Relaxed surfaces of ScC3Nb2TiN (P4/nmm)

Miller indices refer to the conventional cell with roughly a = 3.1 Å, c = 17.9 Å. A slab's termination, or an adsorbate's site, needn't be the most stable one. Unless it was free, the lattice is the bulk crystal's, which may come from another functional.

A (110) slab (24 C, 8 N, 16 Nb, 8 Sc and 8 Ti atoms), relaxed in RPBE:
64
Lattice="4.4755 0 0 0 17.9592 0 0 0 21.6133" pbc="T T F"
N 2.238 1.21 7.426
C 2.238 5.572 7.417
C 0 7.859 7.407
C 2.238 10.1 7.407
C 0 12.387 7.417
N 0 16.749 7.426
Sc 0 1.142 7.46
C 0 3.416 7.499
C 2.238 14.544 7.499
Sc 2.238 16.817 7.46
Ti 2.238 3.355 7.614
Nb 0 5.56 7.593
Nb 2.238 7.848 7.577
Nb 0 10.111 7.577
Nb 2.238 12.399 7.593
Ti 0 14.604 7.614
C 2.238 7.86 9.627
C 0 10.099 9.627
N 0 1.15 9.656
Sc 2.238 1.118 9.68
Ti 0 3.339 9.716
C 2.238 3.369 9.685
C 0 5.559 9.654
Nb 2.238 5.572 9.748
Nb 0 7.825 9.747
Nb 2.238 10.134 9.747
Nb 0 12.387 9.748
C 2.238 12.4 9.654
C 0 14.59 9.685
Ti 2.238 14.62 9.716
Sc 0 16.841 9.68
N 2.238 16.81 9.656
Sc 0 1.118 11.933
Ti 2.238 3.339 11.897
C 0 3.369 11.929
Nb 0 5.572 11.865
Nb 2.238 7.825 11.867
Nb 0 10.134 11.867
Nb 2.238 12.387 11.865
Ti 0 14.62 11.897
C 2.238 14.59 11.929
Sc 2.238 16.841 11.933
N 2.238 1.15 11.957
C 2.238 5.559 11.959
C 0 7.86 11.987
C 2.238 10.099 11.987
C 0 12.4 11.959
N 0 16.81 11.957
Ti 0 3.355 13.999
Nb 2.238 5.56 14.02
Nb 0 7.848 14.036
Nb 2.238 10.111 14.036
Nb 0 12.399 14.02
Ti 2.238 14.604 13.999
C 2.238 3.416 14.114
C 0 14.544 14.114
Sc 2.238 1.142 14.153
N 0 1.21 14.187
C 0 5.572 14.196
C 2.238 7.859 14.206
C 0 10.1 14.206
C 2.238 12.387 14.196
N 2.238 16.749 14.187
Sc 0 16.817 14.153

A (110) slab with O added as an adsorbate (48 C, 16 N, 32 Nb, 1 O, 16 Sc and 16 Ti atoms), relaxed in RPBE with the first 64 atoms held:
129
Lattice="8.9511 0 0 0 17.9592 0 0 0 21.6133" pbc="T T F"
Sc 0 1.142 6.21
Sc 4.476 1.142 6.21
N 2.238 1.21 6.176
N 6.713 1.21 6.176
C 0 3.416 6.249
C 4.476 3.416 6.249
C 2.238 5.572 6.167
C 6.713 5.572 6.167
C 0 7.859 6.157
C 4.476 7.859 6.157
C 2.238 10.1 6.157
C 6.713 10.1 6.157
C 0 12.387 6.167
C 4.476 12.387 6.167
C 2.238 14.544 6.249
C 6.713 14.544 6.249
N 0 16.749 6.176
N 4.476 16.749 6.176
Sc 2.238 16.817 6.21
Sc 6.713 16.817 6.21
Nb 0 5.56 6.343
Nb 4.476 5.56 6.343
Nb 2.238 7.848 6.327
Nb 6.713 7.848 6.327
Nb 0 10.111 6.327
Nb 4.476 10.111 6.327
Nb 2.238 12.399 6.343
Nb 6.713 12.399 6.343
Ti 2.238 3.355 6.364
Ti 6.713 3.355 6.364
Ti 0 14.604 6.364
Ti 4.476 14.604 6.364
N 0 1.15 8.406
Sc 2.238 1.118 8.43
N 4.476 1.15 8.406
Sc 6.713 1.118 8.43
C 2.238 3.369 8.435
C 6.713 3.369 8.435
C 0 5.559 8.404
C 4.476 5.559 8.404
C 2.238 7.86 8.377
C 6.713 7.86 8.377
C 0 10.099 8.377
C 4.476 10.099 8.377
C 2.238 12.4 8.404
C 6.713 12.4 8.404
C 0 14.59 8.435
C 4.476 14.59 8.435
Sc 0 16.841 8.43
N 2.238 16.81 8.406
Sc 4.476 16.841 8.43
N 6.713 16.81 8.406
Ti 0 3.339 8.466
Ti 4.476 3.339 8.466
Nb 2.238 5.572 8.498
Nb 6.713 5.572 8.498
Nb 0 7.825 8.497
Nb 4.476 7.825 8.497
Nb 2.238 10.134 8.497
Nb 6.713 10.134 8.497
Nb 0 12.387 8.498
Nb 4.476 12.387 8.498
Ti 2.238 14.62 8.466
Ti 6.713 14.62 8.466
Ti 2.239 3.34 10.646
Ti 6.716 3.345 10.647
Nb -0.001 5.57 10.613
Nb 4.477 5.571 10.613
Nb 2.235 7.817 10.609
Nb 6.714 7.814 10.61
Nb 4.472 10.138 10.609
Nb 8.947 10.137 10.613
Nb 2.239 12.392 10.616
Nb 6.706 12.391 10.617
Ti 4.46 14.615 10.639
Sc 0.001 1.117 10.683
Sc 4.481 1.124 10.674
N 6.717 1.148 10.708
N 2.24 1.16 10.697
C 0.001 3.368 10.678
C 4.477 3.372 10.675
C 2.238 5.56 10.708
C 6.714 5.558 10.708
C 4.474 7.861 10.737
C 8.95 7.864 10.74
C 2.237 10.093 10.736
C 6.708 10.092 10.736
C 4.471 12.395 10.707
C 8.948 12.399 10.707
Ti 0.022 14.64 10.699
C 2.241 14.589 10.684
C 6.701 14.59 10.688
N -0.001 16.812 10.705
Sc 2.242 16.845 10.688
N 4.482 16.819 10.692
Sc 6.715 16.842 10.685
Ti 0.003 3.359 12.75
Ti 4.478 3.362 12.747
Ti 6.62 14.613 12.744
Nb 2.234 5.562 12.769
Nb 6.715 5.561 12.77
Nb 4.472 7.841 12.783
Nb 8.95 7.851 12.789
Nb 2.246 10.1 12.785
Nb 6.692 10.095 12.784
Nb 8.938 12.288 12.751
Nb 4.465 12.379 12.769
Ti 2.262 14.619 12.8
Sc 2.252 1.147 12.891
N 0.003 1.195 12.937
N 4.488 1.215 12.929
Sc 6.714 1.155 12.903
C 2.242 3.417 12.86
C 6.719 3.413 12.863
C 0.001 5.565 12.948
C 4.477 5.568 12.946
C 0.008 14.523 12.925
C 4.463 14.549 12.858
N 6.711 16.731 12.939
N 2.298 16.82 12.877
Sc 0.016 16.856 12.938
Sc 4.472 16.85 12.888
C 2.238 7.853 12.965
C 6.71 7.854 12.964
C 4.471 10.094 12.96
C 8.949 10.081 12.968
C 2.226 12.373 12.958
C 6.697 12.369 12.953
O 0.516 15.067 14.08

A (110) slab with O added as an adsorbate (48 C, 16 N, 32 Nb, 1 O, 16 Sc and 16 Ti atoms), relaxed in RPBE with the first 64 atoms held:
129
Lattice="8.9511 0 0 0 17.9592 0 0 0 21.6133" pbc="T T F"
Sc 0 1.142 6.21
Sc 4.476 1.142 6.21
N 2.238 1.21 6.176
N 6.713 1.21 6.176
C 0 3.416 6.249
C 4.476 3.416 6.249
C 2.238 5.572 6.167
C 6.713 5.572 6.167
C 0 7.859 6.157
C 4.476 7.859 6.157
C 2.238 10.1 6.157
C 6.713 10.1 6.157
C 0 12.387 6.167
C 4.476 12.387 6.167
C 2.238 14.544 6.249
C 6.713 14.544 6.249
N 0 16.749 6.176
N 4.476 16.749 6.176
Sc 2.238 16.817 6.21
Sc 6.713 16.817 6.21
Nb 0 5.56 6.343
Nb 4.476 5.56 6.343
Nb 2.238 7.848 6.327
Nb 6.713 7.848 6.327
Nb 0 10.111 6.327
Nb 4.476 10.111 6.327
Nb 2.238 12.399 6.343
Nb 6.713 12.399 6.343
Ti 2.238 3.355 6.364
Ti 6.713 3.355 6.364
Ti 0 14.604 6.364
Ti 4.476 14.604 6.364
N 0 1.15 8.406
Sc 2.238 1.118 8.43
N 4.476 1.15 8.406
Sc 6.713 1.118 8.43
C 2.238 3.369 8.435
C 6.713 3.369 8.435
C 0 5.559 8.404
C 4.476 5.559 8.404
C 2.238 7.86 8.377
C 6.713 7.86 8.377
C 0 10.099 8.377
C 4.476 10.099 8.377
C 2.238 12.4 8.404
C 6.713 12.4 8.404
C 0 14.59 8.435
C 4.476 14.59 8.435
Sc 0 16.841 8.43
N 2.238 16.81 8.406
Sc 4.476 16.841 8.43
N 6.713 16.81 8.406
Ti 0 3.339 8.466
Ti 4.476 3.339 8.466
Nb 2.238 5.572 8.498
Nb 6.713 5.572 8.498
Nb 0 7.825 8.497
Nb 4.476 7.825 8.497
Nb 2.238 10.134 8.497
Nb 6.713 10.134 8.497
Nb 0 12.387 8.498
Nb 4.476 12.387 8.498
Ti 2.238 14.62 8.466
Ti 6.713 14.62 8.466
Ti 2.238 3.337 10.647
Ti 6.713 3.347 10.648
Nb 0.002 5.569 10.617
Nb 4.474 5.569 10.617
Nb 6.713 7.83 10.617
Nb 2.238 7.898 10.627
Nb 0.078 10.132 10.629
Nb 4.398 10.132 10.629
Nb 2.238 12.339 10.629
Nb 6.713 12.381 10.617
N 2.238 1.149 10.71
Sc 4.478 1.121 10.685
N 6.713 1.145 10.709
Sc 8.949 1.121 10.685
C 0.002 3.372 10.677
C 4.474 3.372 10.677
C 2.238 5.574 10.71
C 6.713 5.567 10.71
C 4.477 7.864 10.744
C 8.95 7.864 10.744
C 2.238 10.099 10.738
C 6.713 10.097 10.728
C 4.478 12.397 10.713
C 8.948 12.397 10.713
Ti 0.013 14.616 10.652
C 2.238 14.589 10.678
Ti 4.462 14.616 10.652
C 6.713 14.583 10.676
N 0 16.807 10.707
Sc 2.238 16.844 10.684
N 4.475 16.807 10.707
Sc 6.713 16.842 10.684
Ti 2.238 14.605 12.75
Ti 6.713 14.605 12.746
Ti 4.477 3.36 12.75
Ti 8.949 3.36 12.75
Nb 2.238 5.57 12.77
Nb 6.713 5.568 12.774
Nb 0.005 7.855 12.797
Nb 4.47 7.855 12.797
Nb 6.713 10.115 12.776
Nb 0.009 12.394 12.781
Nb 4.467 12.394 12.781
Sc 2.238 1.145 12.908
Sc 6.713 1.146 12.906
N -0.001 1.203 12.936
N 4.476 1.203 12.936
C 2.238 3.418 12.864
C 6.713 3.414 12.859
C -0.001 5.573 12.941
C 4.476 5.573 12.941
C 6.713 7.861 12.941
C 6.713 12.384 12.926
C 0.002 14.542 12.852
C 4.474 14.542 12.852
N 2.238 16.746 12.939
N 6.713 16.74 12.935
Sc 0 16.821 12.906
Sc 4.476 16.821 12.906
C 2.238 7.847 12.969
C 4.494 10.101 12.97
C 8.933 10.101 12.97
C 2.238 12.406 12.962
Nb 2.238 10.114 13.443
O 2.238 10.125 15.176

A (110) slab with O added as an adsorbate (48 C, 16 N, 32 Nb, 1 O, 16 Sc and 16 Ti atoms), relaxed in RPBE with the first 64 atoms held:
129
Lattice="8.9511 0 0 0 17.9592 0 0 0 21.6133" pbc="T T F"
Sc 0 1.142 6.21
Sc 4.476 1.142 6.21
N 2.238 1.21 6.176
N 6.713 1.21 6.176
C 0 3.416 6.249
C 4.476 3.416 6.249
C 2.238 5.572 6.167
C 6.713 5.572 6.167
C 0 7.859 6.157
C 4.476 7.859 6.157
C 2.238 10.1 6.157
C 6.713 10.1 6.157
C 0 12.387 6.167
C 4.476 12.387 6.167
C 2.238 14.544 6.249
C 6.713 14.544 6.249
N 0 16.749 6.176
N 4.476 16.749 6.176
Sc 2.238 16.817 6.21
Sc 6.713 16.817 6.21
Nb 0 5.56 6.343
Nb 4.476 5.56 6.343
Nb 2.238 7.848 6.327
Nb 6.713 7.848 6.327
Nb 0 10.111 6.327
Nb 4.476 10.111 6.327
Nb 2.238 12.399 6.343
Nb 6.713 12.399 6.343
Ti 2.238 3.355 6.364
Ti 6.713 3.355 6.364
Ti 0 14.604 6.364
Ti 4.476 14.604 6.364
N 0 1.15 8.406
Sc 2.238 1.118 8.43
N 4.476 1.15 8.406
Sc 6.713 1.118 8.43
C 2.238 3.369 8.435
C 6.713 3.369 8.435
C 0 5.559 8.404
C 4.476 5.559 8.404
C 2.238 7.86 8.377
C 6.713 7.86 8.377
C 0 10.099 8.377
C 4.476 10.099 8.377
C 2.238 12.4 8.404
C 6.713 12.4 8.404
C 0 14.59 8.435
C 4.476 14.59 8.435
Sc 0 16.841 8.43
N 2.238 16.81 8.406
Sc 4.476 16.841 8.43
N 6.713 16.81 8.406
Ti 0 3.339 8.466
Ti 4.476 3.339 8.466
Nb 2.238 5.572 8.498
Nb 6.713 5.572 8.498
Nb 0 7.825 8.497
Nb 4.476 7.825 8.497
Nb 2.238 10.134 8.497
Nb 6.713 10.134 8.497
Nb 0 12.387 8.498
Nb 4.476 12.387 8.498
Ti 2.238 14.62 8.466
Ti 6.713 14.62 8.466
Ti 6.713 3.345 10.635
Nb 4.481 5.57 10.615
Nb 8.946 5.57 10.615
Nb 2.238 7.819 10.613
Nb 6.713 7.821 10.608
Nb 0.002 10.143 10.609
Nb 4.474 10.143 10.609
Nb 2.238 12.39 10.612
Nb 6.713 12.388 10.613
Ti 0.001 14.615 10.646
Ti 4.474 14.615 10.646
N 2.238 1.143 10.702
Sc 4.477 1.112 10.683
N 6.713 1.136 10.69
Sc 8.95 1.112 10.683
Ti 2.238 3.314 10.724
C 4.491 3.368 10.686
C 8.935 3.368 10.686
C 2.238 5.559 10.711
C 6.713 5.567 10.707
C 4.477 7.866 10.736
C 8.949 7.866 10.736
C 2.238 10.095 10.739
C 6.713 10.098 10.737
C 0 12.399 10.708
C 4.475 12.399 10.708
C 2.238 14.589 10.678
C 6.713 14.586 10.674
N 0.001 16.806 10.706
Sc 2.238 16.84 10.684
N 4.475 16.806 10.706
Sc 6.713 16.833 10.674
Nb 2.238 5.676 12.749
Ti 6.713 14.591 12.747
Ti 4.558 3.331 12.759
Ti 8.869 3.331 12.759
C 6.713 3.411 12.837
Nb 6.713 5.589 12.768
Nb 4.488 7.862 12.785
Nb 8.938 7.862 12.785
Nb 2.238 10.106 12.787
Nb 6.713 10.115 12.783
Nb 0.003 12.394 12.769
Nb 4.472 12.394 12.769
Ti 2.238 14.593 12.75
Sc 2.238 1.091 12.934
Sc 6.713 1.099 12.885
N 4.507 1.211 12.914
N 8.919 1.211 12.914
C 2.238 3.412 12.882
C 2.238 12.395 12.949
C 6.713 12.393 12.948
C 0 14.546 12.867
C 4.476 14.546 12.867
N 2.238 16.77 12.938
Sc 4.483 16.799 12.899
N 6.713 16.757 12.927
Sc 8.944 16.799 12.899
C 0.001 5.583 12.963
C 4.475 5.583 12.963
C 2.238 7.879 12.965
C 6.713 7.862 12.962
C 4.478 10.105 12.963
C 8.949 10.105 12.963
O 2.238 2.902 14.128

A (110) slab (48 C, 16 N, 32 Nb, 16 Sc and 16 Ti atoms), relaxed in RPBE with the first 64 atoms held:
128
Lattice="8.9511 0 0 0 17.9592 0 0 0 21.6133" pbc="T T F"
Sc 0 1.142 6.21
Sc 4.476 1.142 6.21
N 2.238 1.21 6.176
N 6.713 1.21 6.176
C 0 3.416 6.249
C 4.476 3.416 6.249
C 2.238 5.572 6.167
C 6.713 5.572 6.167
C 0 7.859 6.157
C 4.476 7.859 6.157
C 2.238 10.1 6.157
C 6.713 10.1 6.157
C 0 12.387 6.167
C 4.476 12.387 6.167
C 2.238 14.544 6.249
C 6.713 14.544 6.249
N 0 16.749 6.176
N 4.476 16.749 6.176
Sc 2.238 16.817 6.21
Sc 6.713 16.817 6.21
Nb 0 5.56 6.343
Nb 4.476 5.56 6.343
Nb 2.238 7.848 6.327
Nb 6.713 7.848 6.327
Nb 0 10.111 6.327
Nb 4.476 10.111 6.327
Nb 2.238 12.399 6.343
Nb 6.713 12.399 6.343
Ti 2.238 3.355 6.364
Ti 6.713 3.355 6.364
Ti 0 14.604 6.364
Ti 4.476 14.604 6.364
N 0 1.15 8.406
Sc 2.238 1.118 8.43
N 4.476 1.15 8.406
Sc 6.713 1.118 8.43
C 2.238 3.369 8.435
C 6.713 3.369 8.435
C 0 5.559 8.404
C 4.476 5.559 8.404
C 2.238 7.86 8.377
C 6.713 7.86 8.377
C 0 10.099 8.377
C 4.476 10.099 8.377
C 2.238 12.4 8.404
C 6.713 12.4 8.404
C 0 14.59 8.435
C 4.476 14.59 8.435
Sc 0 16.841 8.43
N 2.238 16.81 8.406
Sc 4.476 16.841 8.43
N 6.713 16.81 8.406
Ti 0 3.339 8.466
Ti 4.476 3.339 8.466
Nb 2.238 5.572 8.498
Nb 6.713 5.572 8.498
Nb 0 7.825 8.497
Nb 4.476 7.825 8.497
Nb 2.238 10.134 8.497
Nb 6.713 10.134 8.497
Nb 0 12.387 8.498
Nb 4.476 12.387 8.498
Ti 2.238 14.62 8.466
Ti 6.713 14.62 8.466
Ti 2.238 3.344 10.649
Ti 6.713 3.345 10.649
Nb 4.477 5.572 10.615
Nb 8.95 5.572 10.615
Nb 2.238 7.82 10.613
Nb 6.713 7.817 10.613
Nb 0.002 10.141 10.613
Nb 4.474 10.141 10.613
Nb 2.238 12.386 10.615
Nb 6.713 12.388 10.615
Ti 0.001 14.615 10.649
Ti 4.475 14.615 10.649
Sc 0 1.119 10.683
N 2.238 1.148 10.707
Sc 4.476 1.119 10.683
N 6.713 1.147 10.707
C 0 3.369 10.678
C 4.475 3.369 10.678
C 2.238 5.561 10.71
C 6.713 5.56 10.71
C 0 7.864 10.74
C 4.476 7.864 10.74
C 2.238 10.096 10.74
C 6.713 10.096 10.74
C -0.001 12.399 10.71
C 4.476 12.399 10.71
C 2.238 14.59 10.678
C 6.713 14.59 10.678
N 0 16.812 10.707
Sc 2.238 16.84 10.683
N 4.475 16.812 10.707
Sc 6.713 16.841 10.683
Ti 0 3.354 12.751
Ti 4.475 3.354 12.751
Nb 2.238 5.562 12.772
Nb 6.713 5.561 12.772
Nb 0 7.849 12.787
Nb 4.476 7.849 12.787
Nb 2.238 10.11 12.787
Nb 6.713 10.11 12.787
Nb 0 12.398 12.772
Nb 4.476 12.398 12.772
Ti 2.238 14.606 12.751
Ti 6.713 14.606 12.751
Sc 2.238 1.142 12.902
Sc 6.713 1.142 12.901
N 0 1.211 12.936
N 4.476 1.211 12.936
C 2.238 3.413 12.862
C 6.713 3.413 12.862
C 0 5.571 12.949
C 4.476 5.571 12.949
C 2.238 12.388 12.949
C 6.713 12.388 12.949
C 0 14.546 12.861
C 4.476 14.546 12.861
N 2.238 16.749 12.936
N 6.713 16.749 12.936
Sc 0 16.817 12.902
Sc 4.476 16.817 12.902
C 2.238 7.86 12.961
C 6.713 7.86 12.961
C 0 10.099 12.961
C 4.476 10.099 12.961
